Relaxed structures from a DFT study of the reaction Cl* + H* → HCl(g) (recombinative desorption) at neighbouring atoms of two dimers in one row (Si-Cl and Si-H) on otherwise clean Si(001)-2×1, with one Ge atom just under the site

They can include metastable forms and reference structures, such as a clean host or a free molecule. Learned potentials proposed many of the starting structures, and made any amorphous part.

A slab (ClGeH33Si111), relaxed in r2SCAN+rVV10 with the first 64 atoms held:
146
Lattice="15.3748 0 0 0 15.3748 0 0 0 22.5" pbc="T T F"
H 1.922 0.789 6
H 5.766 0.789 6
H 9.609 0.789 6
H 13.453 0.789 6
H 1.922 3.055 6
H 5.766 3.055 6
H 9.609 3.055 6
H 13.453 3.055 6
H 1.922 4.633 6
H 5.766 4.633 6
H 9.609 4.633 6
H 13.453 4.633 6
H 1.922 6.899 6
H 5.766 6.899 6
H 9.609 6.899 6
H 13.453 6.899 6
H 1.922 8.476 6
H 5.766 8.476 6
H 9.609 8.476 6
H 13.453 8.476 6
H 1.922 10.742 6
H 5.766 10.742 6
H 9.609 10.742 6
H 13.453 10.742 6
H 1.922 12.32 6
H 5.766 12.32 6
H 9.609 12.32 6
H 13.453 12.32 6
H 1.922 14.586 6
H 5.766 14.586 6
H 9.609 14.586 6
H 13.453 14.586 6
Si 1.922 1.922 6.968
Si 5.766 1.922 6.968
Si 9.609 1.922 6.968
Si 13.453 1.922 6.968
Si 1.922 5.766 6.968
Si 5.766 5.766 6.968
Si 9.609 5.766 6.968
Si 13.453 5.766 6.968
Si 1.922 9.609 6.968
Si 5.766 9.609 6.968
Si 9.609 9.609 6.968
Si 13.453 9.609 6.968
Si 1.922 13.453 6.968
Si 5.766 13.453 6.968
Si 9.609 13.453 6.968
Si 13.453 13.453 6.968
Si 0 1.922 8.327
Si 3.844 1.922 8.327
Si 7.687 1.922 8.327
Si 11.531 1.922 8.327
Si 0 5.766 8.327
Si 3.844 5.766 8.327
Si 7.687 5.766 8.327
Si 11.531 5.766 8.327
Si 0 9.609 8.327
Si 3.844 9.609 8.327
Si 7.687 9.609 8.327
Si 11.531 9.609 8.327
Si 0 13.453 8.327
Si 3.844 13.453 8.327
Si 7.687 13.453 8.327
Si 11.531 13.453 8.327
Si 3.865 0.001 9.685
Si 11.546 0 9.683
Si 15.321 0.002 9.672
Si 3.898 3.84 9.677
Si 7.666 3.842 9.684
Si 11.583 3.844 9.689
Si 15.349 3.843 9.688
Si 3.865 7.687 9.682
Si 7.652 7.697 9.702
Si 11.559 7.693 9.687
Si 15.321 7.685 9.676
Si 3.902 11.532 9.678
Si 7.662 11.529 9.682
Si 11.578 11.527 9.688
Si 15.356 11.529 9.683
Si 7.625 15.373 9.683
Si 1.894 0.001 10.937
Si 9.581 0.009 10.945
Si 1.947 3.844 10.939
Si 1.897 7.684 10.939
Si 1.95 11.53 10.939
Si 9.626 3.857 10.952
Si 9.618 7.72 10.981
Si 9.621 11.526 10.954
Si 5.739 -0.001 11.145
Si 13.436 0.01 11.118
Si 5.782 3.831 11.129
Si 13.472 3.847 11.148
Si 5.742 7.686 11.134
Si 13.444 7.67 11.133
Si 5.782 11.532 11.136
Si 13.474 11.518 11.135
Si 1.918 1.922 12.264
Si 9.6 1.929 12.282
Si 1.913 5.764 12.269
Si 9.658 5.783 12.262
Si 1.927 9.608 12.263
Si 9.606 9.647 12.342
Si 1.924 13.454 12.262
Si 9.556 13.453 12.254
Si 13.454 1.914 12.545
Si 5.722 5.753 12.517
Si 5.748 9.605 12.539
Si 13.484 9.592 12.536
Si 5.763 13.452 12.55
Si 13.495 13.459 12.504
Si 5.764 1.921 12.557
Si 13.438 5.763 12.564
Si 11.463 13.436 13.72
Si 0.104 1.813 13.8
Si 7.787 1.792 13.824
Si 3.731 2.029 13.802
Si 11.429 2.009 13.803
Si 3.725 5.651 13.803
Si 11.405 5.732 13.808
Ge 7.77 5.8 13.784
Si 0.098 5.871 13.801
Si 0.121 9.488 13.803
Si 11.498 9.468 13.837
Si 7.759 9.596 13.795
Si 3.733 9.714 13.802
Si 3.735 13.347 13.799
Si 7.79 13.513 13.796
Si 0.116 13.563 13.801
Si 2.844 0 14.532
Si 10.48 0.008 14.535
Si 0.986 3.844 14.535
Si 2.853 7.682 14.539
Si 0.987 11.526 14.532
Si 8.734 3.782 14.562
Si 10.7 11.469 14.663
Si 8.508 7.72 15.01
Si 8.331 11.543 14.963
Si 10.907 7.622 15.136
Si 10.951 3.851 15.213
Si 0.622 0.001 15.265
Si 3.209 3.839 15.265
Si 0.63 7.677 15.267
Si 3.209 11.532 15.256
Si 8.271 15.334 15.26
H 7.97 11.555 16.409
Cl 7.631 7.708 16.9

A slab (ClGeH33Si111), relaxed in r2SCAN+rVV10 with the first 64 atoms held:
146
Lattice="15.3748 0 0 0 15.3748 0 0 0 22.5" pbc="T T F"
H 1.922 0.789 6
H 5.766 0.789 6
H 9.609 0.789 6
H 13.453 0.789 6
H 1.922 3.055 6
H 5.766 3.055 6
H 9.609 3.055 6
H 13.453 3.055 6
H 1.922 4.633 6
H 5.766 4.633 6
H 9.609 4.633 6
H 13.453 4.633 6
H 1.922 6.899 6
H 5.766 6.899 6
H 9.609 6.899 6
H 13.453 6.899 6
H 1.922 8.476 6
H 5.766 8.476 6
H 9.609 8.476 6
H 13.453 8.476 6
H 1.922 10.742 6
H 5.766 10.742 6
H 9.609 10.742 6
H 13.453 10.742 6
H 1.922 12.32 6
H 5.766 12.32 6
H 9.609 12.32 6
H 13.453 12.32 6
H 1.922 14.586 6
H 5.766 14.586 6
H 9.609 14.586 6
H 13.453 14.586 6
Si 1.922 1.922 6.968
Si 5.766 1.922 6.968
Si 9.609 1.922 6.968
Si 13.453 1.922 6.968
Si 1.922 5.766 6.968
Si 5.766 5.766 6.968
Si 9.609 5.766 6.968
Si 13.453 5.766 6.968
Si 1.922 9.609 6.968
Si 5.766 9.609 6.968
Si 9.609 9.609 6.968
Si 13.453 9.609 6.968
Si 1.922 13.453 6.968
Si 5.766 13.453 6.968
Si 9.609 13.453 6.968
Si 13.453 13.453 6.968
Si 0 1.922 8.327
Si 3.844 1.922 8.327
Si 7.687 1.922 8.327
Si 11.531 1.922 8.327
Si 0 5.766 8.327
Si 3.844 5.766 8.327
Si 7.687 5.766 8.327
Si 11.531 5.766 8.327
Si 0 9.609 8.327
Si 3.844 9.609 8.327
Si 7.687 9.609 8.327
Si 11.531 9.609 8.327
Si 0 13.453 8.327
Si 3.844 13.453 8.327
Si 7.687 13.453 8.327
Si 11.531 13.453 8.327
Si 3.901 0.003 9.676
Si 7.666 -0.001 9.683
Si 11.589 -0.002 9.684
Si 15.359 0.001 9.68
Si 3.86 3.843 9.687
Si 7.627 3.845 9.688
Si 11.543 3.841 9.689
Si 15.309 3.843 9.682
Si 3.904 7.686 9.676
Si 7.68 7.693 9.699
Si 11.59 7.692 9.689
Si 15.361 7.686 9.683
Si 3.861 11.53 9.682
Si 7.629 11.528 9.682
Si 11.554 11.53 9.68
Si 15.316 11.53 9.678
Si 1.951 0.002 10.938
Si 9.632 0.007 10.946
Si 1.888 3.844 10.94
Si 1.954 7.683 10.939
Si 1.894 11.528 10.939
Si 9.589 11.513 10.937
Si 9.58 3.855 10.955
Si 9.65 7.699 10.978
Si 5.783 0.016 11.129
Si 13.484 0.005 11.131
Si 5.736 3.849 11.146
Si 13.423 3.842 11.14
Si 5.782 7.681 11.133
Si 13.486 7.674 11.136
Si 5.739 11.524 11.136
Si 13.432 11.524 11.134
Si 9.614 13.437 12.244
Si 1.921 1.922 12.267
Si 9.608 1.923 12.283
Si 1.914 5.764 12.271
Si 9.604 5.769 12.284
Si 1.926 9.607 12.265
Si 9.608 9.638 12.317
Si 1.92 13.453 12.26
Si 13.454 1.919 12.548
Si 5.748 9.598 12.54
Si 13.475 9.598 12.533
Si 5.73 13.464 12.516
Si 13.474 13.455 12.525
Si 5.765 1.927 12.555
Si 5.745 5.771 12.552
Si 13.444 5.758 12.554
Si 7.761 13.435 13.738
Si 3.734 1.819 13.803
Si 11.431 1.813 13.805
Si 0.105 2.028 13.803
Si 7.786 2.051 13.826
Si 0.097 5.653 13.803
Ge 7.793 5.734 13.837
Si 3.727 5.877 13.806
Si 11.42 5.857 13.808
Si 11.484 9.445 13.828
Si 3.733 9.493 13.807
Si 7.771 9.584 13.783
Si 0.115 9.709 13.796
Si 0.111 13.345 13.798
Si 3.726 13.565 13.801
Si 11.445 13.552 13.758
Si 0.992 0.001 14.535
Si 8.702 0.039 14.528
Si 2.847 3.848 14.54
Si 10.529 3.835 14.54
Si 0.989 7.678 14.538
Si 2.853 11.528 14.531
Si 10.735 11.492 14.544
Si 8.482 7.708 15.02
Si 8.39 11.524 14.953
Si 10.922 15.353 15.242
Si 3.215 0.004 15.265
Si 0.623 3.841 15.263
Si 8.32 3.844 15.287
Si 3.209 7.685 15.272
Si 10.905 7.66 15.274
Si 0.628 11.527 15.254
H 8.04 11.572 16.399
Cl 7.585 7.771 16.903

A slab (ClGeH33Si111), relaxed in r2SCAN+rVV10 with the first 64 atoms held:
146
Lattice="15.3748 0 0 0 15.3748 0 0 0 22.5" pbc="T T F"
H 1.922 0.789 6
H 5.766 0.789 6
H 9.609 0.789 6
H 13.453 0.789 6
H 1.922 3.055 6
H 5.766 3.055 6
H 9.609 3.055 6
H 13.453 3.055 6
H 1.922 4.633 6
H 5.766 4.633 6
H 9.609 4.633 6
H 13.453 4.633 6
H 1.922 6.899 6
H 5.766 6.899 6
H 9.609 6.899 6
H 13.453 6.899 6
H 1.922 8.476 6
H 5.766 8.476 6
H 9.609 8.476 6
H 13.453 8.476 6
H 1.922 10.742 6
H 5.766 10.742 6
H 9.609 10.742 6
H 13.453 10.742 6
H 1.922 12.32 6
H 5.766 12.32 6
H 9.609 12.32 6
H 13.453 12.32 6
H 1.922 14.586 6
H 5.766 14.586 6
H 9.609 14.586 6
H 13.453 14.586 6
Si 1.922 1.922 6.968
Si 5.766 1.922 6.968
Si 9.609 1.922 6.968
Si 13.453 1.922 6.968
Si 1.922 5.766 6.968
Si 5.766 5.766 6.968
Si 9.609 5.766 6.968
Si 13.453 5.766 6.968
Si 1.922 9.609 6.968
Si 5.766 9.609 6.968
Si 9.609 9.609 6.968
Si 13.453 9.609 6.968
Si 1.922 13.453 6.968
Si 5.766 13.453 6.968
Si 9.609 13.453 6.968
Si 13.453 13.453 6.968
Si 0 1.922 8.327
Si 3.844 1.922 8.327
Si 7.687 1.922 8.327
Si 11.531 1.922 8.327
Si 0 5.766 8.327
Si 3.844 5.766 8.327
Si 7.687 5.766 8.327
Si 11.531 5.766 8.327
Si 0 9.609 8.327
Si 3.844 9.609 8.327
Si 7.687 9.609 8.327
Si 11.531 9.609 8.327
Si 0 13.453 8.327
Si 3.844 13.453 8.327
Si 7.687 13.453 8.327
Si 11.531 13.453 8.327
Si 3.866 0 9.69
Si 7.628 0 9.687
Si 11.544 0.002 9.688
Si 15.313 0.001 9.68
Si 3.896 3.839 9.673
Si 7.662 3.844 9.681
Si 11.586 3.844 9.684
Si 15.356 3.842 9.68
Si 3.859 7.689 9.68
Si 7.63 7.69 9.683
Si 11.551 7.69 9.682
Si 15.313 7.689 9.678
Si 3.909 11.534 9.677
Si 7.683 11.522 9.701
Si 11.588 11.525 9.692
Si 15.365 11.534 9.681
Si 1.947 3.841 10.937
Si 9.627 3.831 10.943
Si 1.892 7.689 10.937
Si 9.589 7.7 10.943
Si 1.958 11.536 10.939
Si 1.892 15.373 10.94
Si 9.65 11.506 10.988
Si 9.58 15.356 10.953
Si 13.426 0.004 11.136
Si 5.776 3.828 11.122
Si 13.481 3.84 11.132
Si 5.736 7.699 11.133
Si 13.43 7.697 11.136
Si 5.788 11.545 11.136
Si 13.49 11.547 11.131
Si 5.743 15.368 11.15
Si 9.627 5.772 12.238
Si 1.919 1.921 12.265
Si 9.606 1.915 12.279
Si 1.91 5.765 12.26
Si 1.927 9.611 12.262
Si 9.611 9.562 12.343
Si 9.591 13.444 12.286
Si 1.923 13.454 12.273
Si 13.451 1.924 12.547
Si 5.696 5.755 12.497
Si 13.471 5.766 12.527
Si 5.749 9.624 12.538
Si 13.483 9.628 12.533
Si 13.452 13.464 12.546
Si 5.762 1.922 12.553
Si 5.787 13.452 12.57
Si 0.104 1.817 13.8
Si 7.784 1.787 13.82
Si 3.732 2.03 13.802
Si 11.427 2.037 13.805
Si 3.713 5.653 13.8
Si 11.442 5.677 13.754
Ge 7.733 5.781 13.77
Si 0.105 5.876 13.8
Si 0.12 9.51 13.797
Si 3.734 9.726 13.803
Si 7.76 9.68 13.795
Si 11.503 9.792 13.839
Si 3.746 13.348 13.802
Si 11.424 13.378 13.793
Si 7.823 13.488 13.814
Si 0.102 13.564 13.805
Si 10.523 0.012 14.531
Si 0.988 3.845 14.534
Si 2.85 7.694 14.53
Si 10.759 7.749 14.548
Si 0.992 11.54 14.541
Si 2.852 15.373 14.536
Si 8.722 3.779 14.556
Si 8.414 7.748 14.939
Si 8.451 11.563 15.027
Si 10.883 11.584 15.249
Si 8.306 15.339 15.24
Si 0.628 0.004 15.26
Si 3.21 3.842 15.266
Si 10.945 3.872 15.25
Si 0.627 7.693 15.258
Si 3.215 11.538 15.263
H 7.826 11.539 16.381
Cl 7.924 7.677 16.951

A slab (ClGeH33Si111), relaxed in r2SCAN+rVV10 with the first 64 atoms held:
146
Lattice="15.3748 0 0 0 15.3748 0 0 0 22.5" pbc="T T F"
H 1.922 0.789 6
H 5.766 0.789 6
H 9.609 0.789 6
H 13.453 0.789 6
H 1.922 3.055 6
H 5.766 3.055 6
H 9.609 3.055 6
H 13.453 3.055 6
H 1.922 4.633 6
H 5.766 4.633 6
H 9.609 4.633 6
H 13.453 4.633 6
H 1.922 6.899 6
H 5.766 6.899 6
H 9.609 6.899 6
H 13.453 6.899 6
H 1.922 8.476 6
H 5.766 8.476 6
H 9.609 8.476 6
H 13.453 8.476 6
H 1.922 10.742 6
H 5.766 10.742 6
H 9.609 10.742 6
H 13.453 10.742 6
H 1.922 12.32 6
H 5.766 12.32 6
H 9.609 12.32 6
H 13.453 12.32 6
H 1.922 14.586 6
H 5.766 14.586 6
H 9.609 14.586 6
H 13.453 14.586 6
Si 1.922 1.922 6.968
Si 5.766 1.922 6.968
Si 9.609 1.922 6.968
Si 13.453 1.922 6.968
Si 1.922 5.766 6.968
Si 5.766 5.766 6.968
Si 9.609 5.766 6.968
Si 13.453 5.766 6.968
Si 1.922 9.609 6.968
Si 5.766 9.609 6.968
Si 9.609 9.609 6.968
Si 13.453 9.609 6.968
Si 1.922 13.453 6.968
Si 5.766 13.453 6.968
Si 9.609 13.453 6.968
Si 13.453 13.453 6.968
Si 0 1.922 8.327
Si 3.844 1.922 8.327
Si 7.687 1.922 8.327
Si 11.531 1.922 8.327
Si 0 5.766 8.327
Si 3.844 5.766 8.327
Si 7.687 5.766 8.327
Si 11.531 5.766 8.327
Si 0 9.609 8.327
Si 3.844 9.609 8.327
Si 7.687 9.609 8.327
Si 11.531 9.609 8.327
Si 0 13.453 8.327
Si 3.844 13.453 8.327
Si 7.687 13.453 8.327
Si 11.531 13.453 8.327
Si 3.864 0.001 9.684
Si 11.547 0.001 9.683
Si 15.322 0.002 9.673
Si 3.899 3.84 9.677
Si 7.668 3.842 9.684
Si 11.585 3.843 9.689
Si 15.349 3.843 9.69
Si 3.865 7.687 9.682
Si 7.653 7.697 9.703
Si 11.561 7.693 9.687
Si 15.322 7.685 9.676
Si 3.901 11.532 9.678
Si 7.661 11.529 9.681
Si 11.579 11.528 9.688
Si 15.355 11.529 9.684
Si 7.625 15.373 9.682
Si 1.895 0.001 10.939
Si 9.58 0.013 10.944
Si 1.948 3.843 10.94
Si 1.897 7.683 10.939
Si 1.949 11.53 10.94
Si 9.619 11.529 10.95
Si 9.628 3.86 10.953
Si 9.62 7.722 10.981
Si 5.738 -0.001 11.143
Si 13.437 0.011 11.119
Si 5.783 3.833 11.129
Si 5.743 7.685 11.134
Si 13.446 7.668 11.133
Si 5.782 11.529 11.135
Si 13.473 11.517 11.137
Si 13.471 3.848 11.152
Si 1.923 1.921 12.267
Si 9.602 1.932 12.283
Si 1.914 5.763 12.27
Si 9.662 5.784 12.264
Si 1.927 9.607 12.264
Si 9.607 9.654 12.34
Si 1.925 13.453 12.263
Si 9.553 13.455 12.25
Si 13.456 1.913 12.548
Si 5.726 5.753 12.519
Si 5.749 9.603 12.539
Si 13.482 9.589 12.537
Si 5.76 13.451 12.545
Si 13.496 13.46 12.505
Si 5.764 1.921 12.553
Si 13.435 5.763 12.569
Si 11.462 13.439 13.718
Si 0.109 1.811 13.802
Si 7.786 1.796 13.821
Si 3.736 2.027 13.806
Si 11.43 2.005 13.808
Si 3.727 5.65 13.803
Si 11.403 5.745 13.815
Ge 7.775 5.804 13.787
Si 0.098 5.87 13.801
Si 11.499 9.443 13.841
Si 0.12 9.485 13.804
Si 7.761 9.588 13.794
Si 3.733 9.711 13.802
Si 3.736 13.344 13.8
Si 7.786 13.513 13.792
Si 0.117 13.561 13.802
Si 10.468 0.007 14.537
Si 0.989 3.843 14.536
Si 2.854 7.68 14.54
Si 0.988 11.523 14.532
Si 2.853 15.372 14.538
Si 8.736 3.784 14.563
Si 10.686 11.455 14.613
Si 8.523 7.72 15.017
Si 8.327 11.541 14.957
Si 10.953 3.853 15.211
Si 10.924 7.617 15.187
Si 0.628 0 15.265
Si 3.212 3.839 15.266
Si 0.631 7.676 15.268
Si 3.209 11.529 15.255
Si 8.255 15.335 15.254
H 7.99 11.557 16.408
Cl 7.623 7.714 16.898

A slab (ClGeH33Si111), relaxed in r2SCAN+rVV10 with the first 64 atoms held:
146
Lattice="15.3748 0 0 0 15.3748 0 0 0 22.5" pbc="T T F"
H 1.922 0.789 6
H 5.766 0.789 6
H 9.609 0.789 6
H 13.453 0.789 6
H 1.922 3.055 6
H 5.766 3.055 6
H 9.609 3.055 6
H 13.453 3.055 6
H 1.922 4.633 6
H 5.766 4.633 6
H 9.609 4.633 6
H 13.453 4.633 6
H 1.922 6.899 6
H 5.766 6.899 6
H 9.609 6.899 6
H 13.453 6.899 6
H 1.922 8.476 6
H 5.766 8.476 6
H 9.609 8.476 6
H 13.453 8.476 6
H 1.922 10.742 6
H 5.766 10.742 6
H 9.609 10.742 6
H 13.453 10.742 6
H 1.922 12.32 6
H 5.766 12.32 6
H 9.609 12.32 6
H 13.453 12.32 6
H 1.922 14.586 6
H 5.766 14.586 6
H 9.609 14.586 6
H 13.453 14.586 6
Si 1.922 1.922 6.968
Si 5.766 1.922 6.968
Si 9.609 1.922 6.968
Si 13.453 1.922 6.968
Si 1.922 5.766 6.968
Si 5.766 5.766 6.968
Si 9.609 5.766 6.968
Si 13.453 5.766 6.968
Si 1.922 9.609 6.968
Si 5.766 9.609 6.968
Si 9.609 9.609 6.968
Si 13.453 9.609 6.968
Si 1.922 13.453 6.968
Si 5.766 13.453 6.968
Si 9.609 13.453 6.968
Si 13.453 13.453 6.968
Si 0 1.922 8.327
Si 3.844 1.922 8.327
Si 7.687 1.922 8.327
Si 11.531 1.922 8.327
Si 0 5.766 8.327
Si 3.844 5.766 8.327
Si 7.687 5.766 8.327
Si 11.531 5.766 8.327
Si 0 9.609 8.327
Si 3.844 9.609 8.327
Si 7.687 9.609 8.327
Si 11.531 9.609 8.327
Si 0 13.453 8.327
Si 3.844 13.453 8.327
Si 7.687 13.453 8.327
Si 11.531 13.453 8.327
Si 3.865 0.001 9.687
Si 7.628 -0.001 9.686
Si 11.544 0.001 9.686
Si 15.317 0.002 9.677
Si 3.898 3.84 9.676
Si 7.669 3.844 9.685
Si 11.585 3.844 9.688
Si 15.352 3.843 9.686
Si 3.862 7.688 9.682
Si 7.641 7.689 9.69
Si 11.556 7.689 9.683
Si 15.317 7.686 9.678
Si 3.905 11.533 9.678
Si 7.668 11.53 9.686
Si 11.583 11.529 9.686
Si 15.359 11.531 9.684
Si 1.894 0.001 10.939
Si 1.948 3.843 10.938
Si 1.894 7.687 10.939
Si 1.953 11.533 10.94
Si 9.581 -0.001 10.954
Si 9.63 3.852 10.957
Si 9.602 7.704 10.957
Si 9.63 11.526 10.956
Si 13.431 0.007 11.129
Si 5.782 3.829 11.127
Si 13.475 3.844 11.145
Si 5.741 7.69 11.133
Si 13.435 7.68 11.135
Si 5.785 11.537 11.136
Si 13.478 11.531 11.133
Si 5.742 15.372 11.147
Si 1.921 1.922 12.266
Si 9.607 1.926 12.283
Si 1.914 5.765 12.264
Si 9.653 5.784 12.267
Si 1.927 9.61 12.265
Si 9.614 9.614 12.296
Si 9.576 13.448 12.271
Si 1.926 13.455 12.267
Si 13.455 1.918 12.55
Si 5.714 5.753 12.51
Si 5.754 9.612 12.537
Si 13.477 9.607 12.533
Si 13.475 13.461 12.527
Si 5.766 1.922 12.557
Si 13.452 5.764 12.555
Si 5.774 13.452 12.558
Si 0.107 1.813 13.803
Si 7.789 1.793 13.825
Si 3.734 2.029 13.803
Si 11.431 2.023 13.811
Si 3.721 5.652 13.801
Si 11.426 5.688 13.804
Ge 7.756 5.785 13.784
Si 0.105 5.872 13.801
Si 0.116 9.497 13.8
Si 7.783 9.63 13.772
Si 11.46 9.607 13.782
Si 3.737 9.718 13.802
Si 3.742 13.346 13.801
Si 11.443 13.421 13.756
Si 7.806 13.507 13.806
Si 0.112 13.563 13.802
Si 10.498 0.02 14.543
Si 0.99 3.842 14.536
Si 2.854 7.688 14.536
Si 0.991 11.53 14.534
Si 2.853 15.373 14.537
Si 8.74 3.777 14.565
Si 10.84 7.666 14.916
Si 10.769 11.525 14.943
Si 8.452 7.73 14.985
Si 8.37 11.552 14.992
Si 0.628 0 15.265
Si 3.213 3.84 15.267
Si 10.957 3.848 15.251
Si 0.631 7.684 15.261
Si 3.214 11.533 15.259
Si 8.284 15.34 15.253
H 7.864 11.531 16.393
Cl 7.695 7.726 16.92

A slab (GeH32Si111), relaxed in r2SCAN+rVV10 with the first 64 atoms held:
144
Lattice="15.3748 0 0 0 15.3748 0 0 0 22.5" pbc="T T F"
H 1.922 0.789 6
H 5.766 0.789 6
H 9.609 0.789 6
H 13.453 0.789 6
H 1.922 3.055 6
H 5.766 3.055 6
H 9.609 3.055 6
H 13.453 3.055 6
H 1.922 4.633 6
H 5.766 4.633 6
H 9.609 4.633 6
H 13.453 4.633 6
H 1.922 6.899 6
H 5.766 6.899 6
H 9.609 6.899 6
H 13.453 6.899 6
H 1.922 8.476 6
H 5.766 8.476 6
H 9.609 8.476 6
H 13.453 8.476 6
H 1.922 10.742 6
H 5.766 10.742 6
H 9.609 10.742 6
H 13.453 10.742 6
H 1.922 12.32 6
H 5.766 12.32 6
H 9.609 12.32 6
H 13.453 12.32 6
H 1.922 14.586 6
H 5.766 14.586 6
H 9.609 14.586 6
H 13.453 14.586 6
Si 1.922 1.922 6.968
Si 5.766 1.922 6.968
Si 9.609 1.922 6.968
Si 13.453 1.922 6.968
Si 1.922 5.766 6.968
Si 5.766 5.766 6.968
Si 9.609 5.766 6.968
Si 13.453 5.766 6.968
Si 1.922 9.609 6.968
Si 5.766 9.609 6.968
Si 9.609 9.609 6.968
Si 13.453 9.609 6.968
Si 1.922 13.453 6.968
Si 5.766 13.453 6.968
Si 9.609 13.453 6.968
Si 13.453 13.453 6.968
Si 0 1.922 8.327
Si 3.844 1.922 8.327
Si 7.687 1.922 8.327
Si 11.531 1.922 8.327
Si 0 5.766 8.327
Si 3.844 5.766 8.327
Si 7.687 5.766 8.327
Si 11.531 5.766 8.327
Si 0 9.609 8.327
Si 3.844 9.609 8.327
Si 7.687 9.609 8.327
Si 11.531 9.609 8.327
Si 0 13.453 8.327
Si 3.844 13.453 8.327
Si 7.687 13.453 8.327
Si 11.531 13.453 8.327
Si 3.862 0 9.688
Si 7.624 0 9.683
Si 11.546 0 9.685
Si 15.313 0 9.68
Si 3.901 3.841 9.677
Si 7.669 3.842 9.683
Si 11.589 3.843 9.684
Si 15.354 3.843 9.684
Si 3.86 7.689 9.685
Si 7.639 7.686 9.69
Si 11.552 7.688 9.686
Si 15.309 7.688 9.683
Si 3.906 11.533 9.679
Si 7.671 11.533 9.682
Si 11.591 11.531 9.683
Si 15.358 11.532 9.684
Si 1.891 0 10.942
Si 9.577 0 10.943
Si 1.949 3.843 10.937
Si 9.632 3.842 10.945
Si 1.89 7.689 10.94
Si 1.953 11.532 10.938
Si 9.634 11.533 10.943
Si 9.594 7.686 10.959
Si 5.74 0 11.147
Si 13.427 -0.001 11.137
Si 5.787 3.831 11.13
Si 13.479 3.844 11.141
Si 5.742 7.69 11.137
Si 13.426 7.687 11.149
Si 5.792 11.539 11.134
Si 13.482 11.532 11.139
Si 1.922 1.923 12.267
Si 9.615 1.92 12.272
Si 1.913 5.764 12.263
Si 9.659 5.76 12.271
Si 1.924 9.611 12.266
Si 9.65 9.614 12.273
Si 1.924 13.452 12.268
Si 9.614 13.454 12.27
Si 13.457 1.918 12.544
Si 5.714 5.755 12.52
Si 5.751 9.618 12.539
Si 13.457 13.455 12.545
Si 5.77 1.923 12.56
Si 13.451 5.76 12.556
Si 13.456 9.617 12.552
Si 5.77 13.452 12.556
Si 0.107 1.815 13.802
Si 7.801 1.789 13.814
Si 3.737 2.032 13.805
Si 11.435 2.02 13.804
Si 3.717 5.652 13.802
Si 11.43 5.661 13.81
Ge 7.758 5.771 13.801
Si 0.104 5.871 13.801
Si 0.109 9.504 13.801
Si 7.791 9.604 13.766
Si 3.734 9.723 13.806
Si 11.433 9.716 13.803
Si 3.74 13.346 13.805
Si 11.433 13.355 13.802
Si 0.108 13.558 13.803
Si 7.8 13.574 13.811
Si 2.851 0.001 14.533
Si 10.544 0 14.539
Si 0.989 3.843 14.539
Si 2.851 7.69 14.533
Si 0.994 11.531 14.539
Si 8.737 11.582 14.541
Si 8.752 3.767 14.57
Si 10.84 7.693 14.817
Si 8.535 7.718 14.929
Si 0.629 -0.001 15.258
Si 3.213 3.841 15.27
Si 10.969 3.831 15.274
Si 0.63 7.688 15.257
Si 3.219 11.535 15.269
Si 10.95 11.541 15.263
Si 8.321 15.368 15.281
